Relaxed crystal structures

Tm2Te3 (Fddd), relaxed in r2SCAN:
{"group": "Fddd", "origin": 2, "cell": {"a": 12.154, "b": 8.629, "c": 25.773}, "sites": [["Tm", "16g", 0.125, 0.125, 0.0421], ["Tm", "16g", 0.125, 0.125, 0.3759], ["Te", "16f", 0.125, 0.3747, 0.125], ["Te", "32h", 0.1243, 0.3777, 0.4575]]}

Tm2O2Te (I4/mmm), relaxed in r2SCAN:
{"group": "I4/mmm", "cell": {"a": 3.853, "c": 12.245}, "sites": [["Tm", "4e", 0, 0, 0.3359], ["O", "4d", 0, 0.5, 0.25], ["Te", "2a", 0, 0, 0]]}

Tm2O2Te (C2/c), relaxed in r2SCAN:
{"group": "C2/c", "cell": {"a": 12.943, "b": 3.906, "c": 7.655, "beta": 107.01}, "sites": [["Tm", "8f", 0.3343, 0.0027, 0.4166], ["O", "8f", 0.2521, 0.5045, 0.3761], ["Te", "4e", 0, 0.0951, 0.25]]}

LaTmO2Te (I4mm), relaxed in r2SCAN:
{"group": "I4mm", "cell": {"a": 3.985, "c": 12.765}, "sites": [["La", "2a", 0, 0, 0], ["Tm", "2a", 0, 0, 0.3231], ["O", "4b", 0, 0.5, 0.3991], ["Te", "2a", 0, 0, 0.6625]]}

TmAg3Cl6 (R-3), relaxed in r2SCAN:
{"group": "R-3", "cell": {"a": 6.813, "c": 18.473}, "sites": [["Tm", "3a", 0, 0, 0], ["Ag", "3b", 0, 0, 0.5], ["Ag", "6c", 0, 0, 0.314], ["Cl", "18f", 0.3054, -0.0176, 0.0805]]}

NdTmO2Te (I4mm), relaxed in r2SCAN:
{"group": "I4mm", "cell": {"a": 3.955, "c": 12.622}, "sites": [["Nd", "2a", 0, 0, 0], ["Tm", "2a", 0, 0, 0.3241], ["O", "4b", 0, 0.5, 0.4008], ["Te", "2a", 0, 0, 0.6598]]}

TmCu3I6 (P-31m), relaxed in r2SCANh:
{"group": "P-31m", "cell": {"a": 7.314, "c": 14.67}, "sites": [["Tm", "2c", "1/3", "2/3", 0], ["I", "6k", 0.3427, 0, 0.1196], ["I", "6k", 0.6666, 0, 0.373], ["Cu", "6k", 0.3329, 0, 0.4498]]}

TmCu3I3Br3 (P-31m), relaxed in r2SCAN:
{"group": "P-31m", "cell": {"a": 7.125, "c": 14.121}, "sites": [["Tm", "2c", "1/3", "2/3", 0], ["Br", "6k", 0.3622, 0, 0.1111], ["I", "6k", 0.6669, 0, 0.3648], ["Cu", "6k", 0.3334, 0, 0.4523]]}

TmCu3I3Cl3 (P-31m), relaxed in r2SCAN:
{"group": "P-31m", "cell": {"a": 7.035, "c": 13.804}, "sites": [["Tm", "2c", "1/3", "2/3", 0], ["Cl", "6k", 0.3807, 0, 0.1044], ["I", "6k", 0.667, 0, 0.3604], ["Cu", "6k", 0.3335, 0, 0.4524]]}

Tm2O2Se (P-3m1), relaxed in r2SCAN:
{"group": "P-3m1", "cell": {"a": 3.753, "c": 6.689}, "sites": [["Tm", "2d", "1/3", "2/3", 0.2923], ["O", "2d", "1/3", "2/3", 0.6252], ["Se", "1a", 0, 0, 0]]}

TmCu3I3Cl3 (C2/m), relaxed in r2SCAN:
{"group": "C2/m", "cell": {"a": 7.04, "b": 12.194, "c": 13.991, "beta": 99.67}, "sites": [["Tm", "4g", 0, 0.3333, 0], ["Cl", "4i", 0.4171, 0, 0.1047], ["Cl", "8j", 0.8438, 0.1911, 0.1048], ["I", "4i", 0.1192, 0, 0.3594], ["I", "8j", 0.1205, 0.3336, 0.3609], ["Cu", "4i", 0.8184, 0, 0.453], ["Cu", "8j", 0.8168, 0.3338, 0.4517]]}

TmCu3I3Cl3 (P31m), relaxed in r2SCAN:
{"group": "P31m", "cell": {"a": 7.237, "c": 13.05}, "sites": [["Tm", "2b", "1/3", "2/3", 0], ["Cl", "3c", 0.3788, 0, 0.1115], ["Cl", "3c", 0.6181, 0, 0.8988], ["Cu", "3c", 0.3366, 0, 0.3061], ["I", "3c", 0.67, 0, 0.3633], ["Cu", "3c", 0.6663, 0, 0.5718], ["I", "3c", 0.333, 0, 0.6357]]}
